Relaxed surfaces of NaBC (P-6m2)

Miller indices refer to the conventional cell with roughly a = 2.8 Å, c = 4.2 Å. A slab's termination, or an adsorbate's site, needn't be the most stable one. Unless it was free, the lattice is the bulk crystal's, which may come from another functional.

A (0001) slab (8 B, 8 C and 8 Na atoms), relaxed in r2SCAN:
24
Lattice="2.806 0 0 0 4.8601 0 0 0 31.4758" pbc="T T F"
Na 0 4.813 7.485
B 0 1.635 9.438
C 1.403 0.821 9.459
C 0 3.247 9.513
B 1.403 4.034 9.491
Na 0 0.01 11.552
Na 1.403 2.429 11.554
C 1.403 0.814 13.653
B 0 1.625 13.653
C 0 3.244 13.656
B 1.403 4.054 13.653
Na 0 0.004 15.738
Na 1.403 2.434 15.738
C 1.403 0.814 17.82
B 0 1.624 17.823
C 0 3.244 17.823
B 1.403 4.055 17.823
Na 1.403 2.44 19.924
Na 0 4.859 19.922
C 1.403 0.817 21.963
B 0 1.604 21.985
C 0 3.251 22.017
B 1.403 4.066 22.037
Na 1.403 2.383 23.991

A (0001) slab (4 B, 4 C and 4 Na atoms), relaxed in r2SCAN with the first 6 atoms held:
12
Lattice="2.806 0 0 -1.403 2.43 0 0 0 29.3938" pbc="T T F"
Na 0 0 11.574
C 1.403 0.81 13.656
B 0 1.62 13.656
Na 0 0 15.738
C 1.403 0.81 17.82
B 0 1.62 17.82
Na 0 0 7.371
C 1.403 0.81 9.47
B 0 1.62 9.471
Na 0 0 19.93
C 1.403 0.81 21.992
B 0 1.62 22.052

A (0001) slab (16 B, 16 C and 16 Na atoms), relaxed in r2SCAN:
48
Lattice="4.8601 0 0 0 5.6119 0 0 0 31.4758" pbc="T T F"
Na 2.416 1.816 7.397
Na 4.846 5.199 7.397
B 0.805 1.407 9.438
C 4.045 1.404 9.442
C 1.615 5.611 9.442
B 3.235 5.607 9.438
C 1.623 2.807 9.524
B 3.251 2.821 9.485
B 0.821 4.194 9.485
C 4.053 4.208 9.524
Na 0 0.006 11.543
Na 2.43 1.397 11.543
Na 0.002 2.801 11.558
Na 2.433 4.214 11.558
C 1.621 0 13.652
B 3.242 0 13.652
B 0.812 1.403 13.652
C 4.052 1.403 13.652
C 1.622 2.806 13.658
B 3.241 2.806 13.655
B 0.811 4.209 13.655
C 4.052 4.209 13.658
Na 0.002 0 15.738
Na 2.432 1.403 15.738
Na 0.002 2.806 15.738
Na 2.432 4.209 15.738
C 1.622 0 17.818
B 3.241 0 17.821
B 0.811 1.403 17.821
C 4.052 1.403 17.818
C 1.621 2.806 17.824
B 3.242 2.806 17.824
B 0.812 4.209 17.824
C 4.052 4.209 17.824
Na 2.433 1.408 19.918
Na 0 2.812 19.933
Na 2.43 4.203 19.933
Na 0.002 5.607 19.918
C 1.623 0.001 21.952
B 3.251 0.015 21.991
B 0.821 1.388 21.991
C 4.053 1.402 21.952
C 1.615 2.805 22.033
B 3.235 2.801 22.038
B 0.805 4.213 22.038
C 4.045 4.21 22.033
Na 4.846 2.393 24.079
Na 2.416 4.622 24.079
